Relaxed structures: Fm-3m NaCl(100) on I4/mmm Na2HgO2(001)

4 cells of NaCl(100) on 5 of Na2HgO2(001), with [01-1] along [2-10]; the film is strained by −4.6% and −4.6% in the plane and +1.9% along its normal. The learned potential PET-MAD placed the film on the substrate, for up to three pairs of terminations. DFT then relaxed up to 6 Å on each side of the interface, with the rest of the substrate held and the rest of the film rigid, and the same atoms of each slab alone.

The interface (28 Cl, 15 Hg, 58 Na and 30 O atoms), relaxed in r2SCAN+rVV10:
131
Lattice="3.349 6.698 0 -6.698 3.349 0 0 0 51.2" pbc="T T F"
Na -1.667 1.675 6.684
Na -5.016 5.024 6.684
Na -1.667 5.024 6.684
Na 1.682 5.024 6.684
Na -1.667 8.373 6.684
O -6.688 3.348 7.004
O -3.339 3.348 7.004
O 0.01 3.348 7.004
O -3.339 6.697 7.004
O 0.01 6.697 7.004
Hg -6.691 3.352 8.997
Hg -3.342 3.352 8.997
Hg 0.007 3.351 8.997
Hg -3.342 6.7 8.997
Hg 0.007 6.7 8.997
O -3.351 3.348 10.979
O -0.002 3.348 10.979
O -3.351 6.697 10.979
O -0.002 6.697 10.979
O 3.346 6.697 10.979
Na -1.675 1.675 11.34
Na -5.024 5.024 11.34
Na -1.675 5.024 11.34
Na 1.675 5.024 11.34
Na -1.674 8.373 11.34
Na 0 0 13.266
Na -3.349 3.349 13.266
Na 0 3.349 13.266
Na -3.349 6.698 13.266
Na 0 6.698 13.266
O -1.675 1.675 13.636
O -5.024 5.024 13.636
O -1.675 5.024 13.636
O 1.675 5.024 13.636
O -1.674 8.373 13.636
Hg -1.675 1.675 15.631
Hg -5.024 5.024 15.631
Hg -1.675 5.024 15.631
Hg 1.675 5.024 15.631
Hg -1.674 8.373 15.631
O -1.675 1.675 17.626
O -5.024 5.024 17.626
O -1.675 5.024 17.626
O 1.675 5.024 17.626
O -1.674 8.373 17.626
Na 0 0 17.996
Na -3.349 3.349 17.996
Na 0 3.349 17.996
Na -3.349 6.698 17.996
Na 0 6.698 17.996
Na -1.676 1.674 19.918
Na -5.023 5.028 19.943
Na -1.682 5.025 19.942
Na 1.678 5.02 19.942
Na -1.679 8.366 19.942
O -3.353 3.351 20.266
O 0.001 3.351 20.268
O -0.004 6.695 20.267
O -3.348 10.044 20.269
O -3.351 6.698 20.495
Hg -3.375 3.348 22.242
Hg -0.001 3.363 22.244
Hg -0.013 6.674 22.243
Hg -3.338 10.034 22.245
Hg -3.358 6.69 22.482
O -3.379 3.343 24.215
O -0.005 3.355 24.218
O -0.02 6.671 24.217
O -3.345 10.026 24.219
Na -1.685 1.666 24.497
O -3.364 6.683 24.488
Na -1.692 4.94 24.637
Na -5.11 5.012 24.638
Na 1.665 5.086 24.641
Na -1.615 8.354 24.641
Na -3.384 6.663 26.811
Cl 0.815 2.45 27.415
Cl -2.528 4.163 27.414
Cl 2.45 5.807 27.419
Cl -0.89 7.518 27.419
Na -1.714 1.635 27.684
Na -5.063 3.311 27.651
Na -0.038 4.982 27.651
Na 0.824 2.477 30.326
Na -2.56 4.172 30.325
Na 2.479 5.791 30.327
Cl -3.39 6.656 30.337
Na -0.906 7.485 30.326
Cl -1.715 1.632 30.36
Cl -5.064 3.307 30.357
Cl -0.041 4.981 30.357
Na -1.716 1.631 33.179
Cl 0.796 2.469 33.179
Na -5.065 3.306 33.179
Cl -2.553 4.143 33.179
Na -0.041 4.98 33.179
Cl 2.47 5.817 33.179
Na -3.39 6.655 33.179
Cl -0.879 7.492 33.179
Cl -1.716 1.631 36.008
Na 0.796 2.469 36.008
Cl -5.065 3.306 36.008
Na -2.553 4.143 36.008
Cl -0.041 4.98 36.008
Na 2.47 5.817 36.008
Cl -3.39 6.655 36.008
Na -0.879 7.492 36.008
Na -1.716 1.631 38.837
Cl 0.796 2.469 38.837
Na -5.065 3.306 38.837
Cl -2.553 4.143 38.837
Na -0.041 4.98 38.837
Cl 2.47 5.817 38.837
Na -3.39 6.655 38.837
Cl -0.879 7.492 38.837
Cl -1.711 1.635 41.65
Na 0.801 2.473 41.691
Cl -5.06 3.309 41.65
Na -2.548 4.147 41.691
Cl -0.036 4.984 41.65
Na 2.475 5.822 41.691
Cl -3.385 6.658 41.65
Na -0.874 7.496 41.691
Na -1.713 1.635 44.427
Na -5.062 3.31 44.427
Na -0.039 4.984 44.427
Na -3.388 6.659 44.427
Cl 0.799 2.472 44.554
Cl -2.55 4.146 44.554
Cl 2.474 5.821 44.554
Cl -0.875 7.495 44.554

The strained slab of Fm-3m NaCl(100) alone (28 Cl and 28 Na atoms), relaxed in r2SCAN+rVV10:
56
Lattice="3.349 6.698 0 -6.698 3.349 0 0 0 30.24" pbc="T T F"
Cl 0.791 2.461 6.579
Cl -2.559 4.136 6.58
Cl 2.466 5.811 6.576
Cl -0.882 7.485 6.58
Na -1.721 1.623 6.693
Na -5.069 3.301 6.718
Na -0.048 4.97 6.717
Na -3.394 6.649 6.701
Na 0.794 2.46 9.423
Na -2.555 4.138 9.428
Na 2.465 5.813 9.425
Na -0.88 7.484 9.426
Cl -1.718 1.624 9.471
Cl -5.066 3.297 9.48
Cl -0.046 4.972 9.483
Cl -3.395 6.65 9.471
Na -1.719 1.623 12.289
Cl 0.793 2.46 12.289
Na -5.068 3.297 12.289
Cl -2.556 4.134 12.289
Na -0.044 4.971 12.289
Cl 2.467 5.809 12.289
Na -3.393 6.646 12.289
Cl -0.882 7.483 12.289
Cl -1.719 1.623 15.118
Na 0.793 2.46 15.118
Cl -5.068 3.297 15.118
Na -2.556 4.134 15.118
Cl -0.044 4.971 15.118
Na 2.467 5.809 15.118
Cl -3.393 6.646 15.118
Na -0.882 7.483 15.118
Na -1.719 1.623 17.947
Cl 0.793 2.46 17.947
Na -5.068 3.297 17.947
Cl -2.556 4.134 17.947
Na -0.044 4.971 17.947
Cl 2.467 5.809 17.947
Na -3.393 6.646 17.947
Cl -0.882 7.483 17.947
Cl -1.714 1.626 20.76
Na 0.797 2.464 20.8
Cl -5.063 3.3 20.76
Na -2.551 4.139 20.8
Cl -0.039 4.975 20.76
Na 2.472 5.813 20.8
Cl -3.388 6.649 20.76
Na -0.877 7.488 20.8
Na -1.717 1.627 23.536
Na -5.066 3.301 23.536
Na -0.042 4.975 23.536
Na -3.391 6.65 23.536
Cl 0.796 2.463 23.664
Cl -2.553 4.138 23.664
Cl 2.471 5.812 23.664
Cl -0.878 7.487 23.664
